Relaxed structures: P-3m1 MgBe2N2(0001) on P63/mmc InSe(0001)

7 cells of MgBe2N2(0001) on 4 of InSe(0001), with [41-50] along [11-20]; the film is strained by +3.6% and +3.6% in the plane and −1.0% along its normal. The learned potential PET-MAD placed the film on the substrate, for up to three pairs of terminations. DFT then relaxed up to 6 Å on each side of the interface, with the rest of the substrate held and the rest of the film rigid, and the same atoms of each slab alone.

The interface (56 Be, 24 In, 28 Mg, 56 N and 24 Se atoms), relaxed in r2SCAN+rVV10:
188
Lattice="8.0513 0 0 -4.0256 6.9726 0 0 0 57.6" pbc="T T F"
Se 0.006 2.33 6.977
Se 4.032 2.33 6.977
Se -2.006 5.816 6.977
Se 2.019 5.816 6.977
In 2.019 1.17 8.246
In 6.044 1.17 8.246
In 0.006 4.656 8.246
In 4.032 4.656 8.246
In 2.013 1.162 11.044
In 6.038 1.162 11.044
In 0 4.648 11.044
In 4.026 4.648 11.044
Se 0 2.324 12.312
Se 4.026 2.324 12.312
Se -2.013 5.81 12.312
Se 2.013 5.81 12.312
Se 2.013 1.162 15.441
Se 6.038 1.162 15.441
Se 0 4.648 15.441
Se 4.026 4.648 15.441
In 0 2.324 16.708
In 4.026 2.324 16.708
In -2.013 5.81 16.708
In 2.013 5.81 16.708
In 0 2.324 19.499
In 4.026 2.324 19.499
In -2.013 5.81 19.499
In 2.013 5.81 19.499
Se 2.013 1.162 20.767
Se 6.038 1.162 20.767
Se 0 4.648 20.767
Se 4.026 4.648 20.767
Se 0 2.324 23.896
Se 4.026 2.324 23.896
Se -2.013 5.81 23.896
Se 2.013 5.81 23.896
In -0.002 4.651 25.143
In 2.013 1.163 25.157
In 6.037 1.163 25.152
In 4.022 4.647 25.153
In 2.021 1.158 27.944
In 6.045 1.166 27.931
In 4.015 4.636 27.933
In -0.002 4.655 27.909
Se 0.007 2.344 29.187
Se 4.042 2.315 29.218
Se -2.019 5.792 29.19
Se 2.005 5.808 29.192
Be 6.63 0.299 32.131
Be 1.445 1.304 32.141
Be 4.323 2.298 32.079
Be -0.849 3.294 32.115
Be 2.022 4.29 32.12
Be 4.908 5.292 32.121
Be -0.272 6.285 32.126
N 5.481 3.63 32.448
N 4.904 0.632 32.454
N -0.279 1.625 32.485
N 2.589 2.633 32.461
N 0.299 4.623 32.453
N 3.184 5.615 32.471
N -1.997 6.625 32.484
Mg 3.18 0.975 33.897
Mg 6.048 1.967 33.892
Mg 0.871 2.962 33.904
Mg 3.752 3.954 33.891
Mg -1.425 4.957 33.9
Mg 1.453 5.949 33.903
Mg -3.724 6.945 33.909
N 6.625 0.305 35.294
N 1.451 1.303 35.295
N 4.327 2.298 35.289
N -0.85 3.296 35.292
N 2.025 4.29 35.292
N 4.902 5.285 35.293
N -0.273 6.282 35.292
Be 4.903 0.637 35.774
Be -0.276 1.634 35.774
Be 2.6 2.63 35.773
Be 5.476 3.627 35.773
Be 0.3 4.623 35.775
Be 3.176 5.616 35.774
Be -1.998 6.616 35.774
Be 6.627 0.306 37.032
Be 1.451 1.302 37.032
Be 4.326 2.298 37.032
Be -0.849 3.294 37.032
Be 2.026 4.29 37.032
Be 4.902 5.287 37.032
Be -0.274 6.283 37.032
N 4.901 0.638 37.517
N -0.275 1.634 37.517
N 2.6 2.63 37.517
N 5.476 3.626 37.517
N 0.3 4.622 37.517
N 3.175 5.618 37.517
N -2 6.614 37.517
Mg 3.176 0.97 38.903
Mg 6.051 1.966 38.903
Mg 0.875 2.962 38.903
Mg 3.751 3.958 38.903
Mg -1.425 4.954 38.903
Mg 1.45 5.95 38.903
Mg -3.725 6.947 38.903
N 6.627 0.307 40.288
N 1.451 1.303 40.288
N 4.327 2.299 40.288
N -0.849 3.295 40.288
N 2.027 4.291 40.288
N 4.902 5.287 40.288
N -0.274 6.283 40.288
Be 4.901 0.639 40.774
Be -0.275 1.635 40.774
Be 2.601 2.631 40.774
Be 5.476 3.627 40.774
Be 0.3 4.623 40.774
Be 3.176 5.619 40.774
Be -2 6.615 40.774
Be 6.627 0.306 42.036
Be 1.451 1.302 42.036
Be 4.326 2.298 42.036
Be -0.849 3.294 42.036
Be 2.026 4.29 42.036
Be 4.902 5.287 42.036
Be -0.274 6.283 42.036
N 4.901 0.638 42.521
N -0.275 1.634 42.521
N 2.6 2.63 42.521
N 5.476 3.626 42.521
N 0.3 4.622 42.521
N 3.175 5.618 42.521
N -2 6.614 42.521
Mg 3.176 0.97 43.907
Mg 6.051 1.966 43.907
Mg 0.875 2.962 43.907
Mg 3.751 3.958 43.907
Mg -1.425 4.954 43.907
Mg 1.45 5.95 43.907
Mg -3.725 6.947 43.907
N 6.627 0.307 45.293
N 1.451 1.303 45.293
N 4.327 2.299 45.293
N -0.849 3.295 45.293
N 2.027 4.291 45.293
N 4.902 5.287 45.293
N -0.274 6.283 45.293
Be 4.901 0.639 45.778
Be -0.275 1.635 45.778
Be 2.601 2.631 45.778
Be 5.476 3.627 45.778
Be 0.3 4.623 45.778
Be 3.176 5.619 45.778
Be -2 6.615 45.778
Be 6.626 0.306 47.034
Be 1.45 1.302 47.034
Be 4.325 2.298 47.034
Be -0.85 3.294 47.034
Be 2.025 4.29 47.034
Be 4.9 5.286 47.034
Be -0.275 6.282 47.034
N 4.901 0.637 47.511
N -0.275 1.634 47.511
N 2.601 2.63 47.511
N 5.476 3.626 47.511
N 0.3 4.622 47.511
N 3.176 5.618 47.511
N -2 6.614 47.511
Mg 3.176 0.97 48.903
Mg 6.052 1.966 48.903
Mg 0.876 2.962 48.903
Mg 3.752 3.959 48.903
Mg -1.424 4.955 48.903
Mg 1.451 5.951 48.903
Mg -3.725 6.947 48.903
N 6.627 0.304 50.343
N 1.452 1.3 50.343
N 4.327 2.296 50.343
N -0.849 3.292 50.343
N 2.027 4.288 50.343
N 4.902 5.285 50.343
N -0.274 6.281 50.343
Be 4.901 0.637 50.68
Be -0.275 1.633 50.68
Be 2.601 2.629 50.68
Be 5.476 3.625 50.68
Be 0.3 4.621 50.68
Be 3.176 5.617 50.68
Be -2 6.613 50.68

The strained slab of P-3m1 MgBe2N2(0001) alone (56 Be, 28 Mg and 56 N atoms), relaxed in r2SCAN+rVV10:
140
Lattice="8.0513 0 0 -4.0256 6.9726 0 0 0 32" pbc="T T F"
Be 6.627 0.307 6.718
Be 1.451 1.303 6.718
Be 4.327 2.299 6.718
Be -0.849 3.295 6.718
Be 2.026 4.291 6.718
Be 4.902 5.287 6.718
Be -0.274 6.283 6.718
N 4.902 0.639 7.053
N -0.274 1.635 7.053
N 2.601 2.631 7.053
N 5.477 3.627 7.053
N 0.301 4.623 7.053
N 3.176 5.619 7.053
N -2 6.615 7.053
Mg 3.177 0.971 8.495
Mg 6.052 1.967 8.495
Mg 0.876 2.963 8.495
Mg 3.752 3.959 8.495
Mg -1.424 4.955 8.495
Mg 1.452 5.951 8.495
Mg -3.724 6.947 8.495
N 6.627 0.307 9.886
N 1.452 1.303 9.886
N 4.327 2.299 9.886
N -0.849 3.295 9.886
N 2.027 4.291 9.886
N 4.902 5.287 9.886
N -0.274 6.283 9.886
Be 4.902 0.639 10.37
Be -0.274 1.635 10.37
Be 2.602 2.631 10.37
Be 5.477 3.627 10.37
Be 0.301 4.623 10.37
Be 3.177 5.619 10.37
Be -1.999 6.615 10.37
Be 6.628 0.307 11.627
Be 1.452 1.303 11.627
Be 4.327 2.299 11.627
Be -0.849 3.295 11.627
Be 2.027 4.291 11.627
Be 4.902 5.287 11.627
Be -0.273 6.284 11.627
N 4.902 0.639 12.112
N -0.274 1.635 12.112
N 2.601 2.631 12.112
N 5.477 3.627 12.112
N 0.301 4.623 12.112
N 3.176 5.619 12.112
N -2 6.615 12.112
Mg 3.176 0.971 13.498
Mg 6.052 1.967 13.498
Mg 0.876 2.963 13.498
Mg 3.752 3.959 13.498
Mg -1.424 4.955 13.498
Mg 1.451 5.951 13.498
Mg -3.725 6.947 13.498
N 6.628 0.308 14.883
N 1.452 1.304 14.883
N 4.328 2.3 14.883
N -0.848 3.296 14.883
N 2.027 4.292 14.883
N 4.903 5.288 14.883
N -0.273 6.284 14.883
Be 4.902 0.639 15.369
Be -0.274 1.636 15.369
Be 2.602 2.632 15.369
Be 5.477 3.628 15.369
Be 0.301 4.624 15.369
Be 3.177 5.62 15.369
Be -1.999 6.616 15.369
Be 6.628 0.307 16.631
Be 1.452 1.303 16.631
Be 4.327 2.299 16.631
Be -0.849 3.295 16.631
Be 2.027 4.291 16.631
Be 4.902 5.287 16.631
Be -0.273 6.284 16.631
N 4.902 0.639 17.116
N -0.274 1.635 17.116
N 2.601 2.631 17.116
N 5.477 3.627 17.116
N 0.301 4.623 17.116
N 3.176 5.619 17.116
N -2 6.615 17.116
Mg 3.176 0.971 18.503
Mg 6.052 1.967 18.503
Mg 0.876 2.963 18.503
Mg 3.752 3.959 18.503
Mg -1.424 4.955 18.503
Mg 1.451 5.951 18.503
Mg -3.725 6.947 18.503
N 6.628 0.308 19.888
N 1.452 1.304 19.888
N 4.328 2.3 19.888
N -0.848 3.296 19.888
N 2.027 4.292 19.888
N 4.903 5.288 19.888
N -0.273 6.284 19.888
Be 4.902 0.639 20.373
Be -0.274 1.636 20.373
Be 2.602 2.632 20.373
Be 5.477 3.628 20.373
Be 0.301 4.624 20.373
Be 3.177 5.62 20.373
Be -1.999 6.616 20.373
Be 6.627 0.306 21.629
Be 1.451 1.303 21.629
Be 4.326 2.299 21.629
Be -0.85 3.295 21.629
Be 2.026 4.291 21.629
Be 4.901 5.287 21.629
Be -0.275 6.283 21.629
N 4.902 0.638 22.106
N -0.274 1.635 22.106
N 2.602 2.631 22.106
N 5.477 3.627 22.106
N 0.301 4.623 22.106
N 3.177 5.619 22.106
N -1.999 6.615 22.106
Mg 3.177 0.971 23.498
Mg 6.053 1.967 23.498
Mg 0.877 2.963 23.498
Mg 3.752 3.959 23.498
Mg -1.423 4.956 23.498
Mg 1.452 5.952 23.498
Mg -3.724 6.948 23.498
N 6.628 0.305 24.938
N 1.452 1.301 24.938
N 4.328 2.297 24.938
N -0.848 3.293 24.938
N 2.027 4.289 24.938
N 4.903 5.285 24.938
N -0.273 6.282 24.938
Be 4.902 0.637 25.275
Be -0.274 1.634 25.275
Be 2.602 2.63 25.275
Be 5.477 3.626 25.275
Be 0.301 4.622 25.275
Be 3.177 5.618 25.275
Be -1.999 6.614 25.275
